Relaxed crystal structures

CaMn6Sn6 (P6/mmm), relaxed in r2SCAN:
{"group": "P6/mmm", "cell": {"a": 5.714, "c": 9.05}, "sites": [["Ca", "1a", 0, 0, 0], ["Mn", "6i", 0.5, 0, 0.2493], ["Sn", "2c", "1/3", "2/3", 0], ["Sn", "2d", "1/3", "2/3", 0.5], ["Sn", "2e", 0, 0, 0.3389]]}
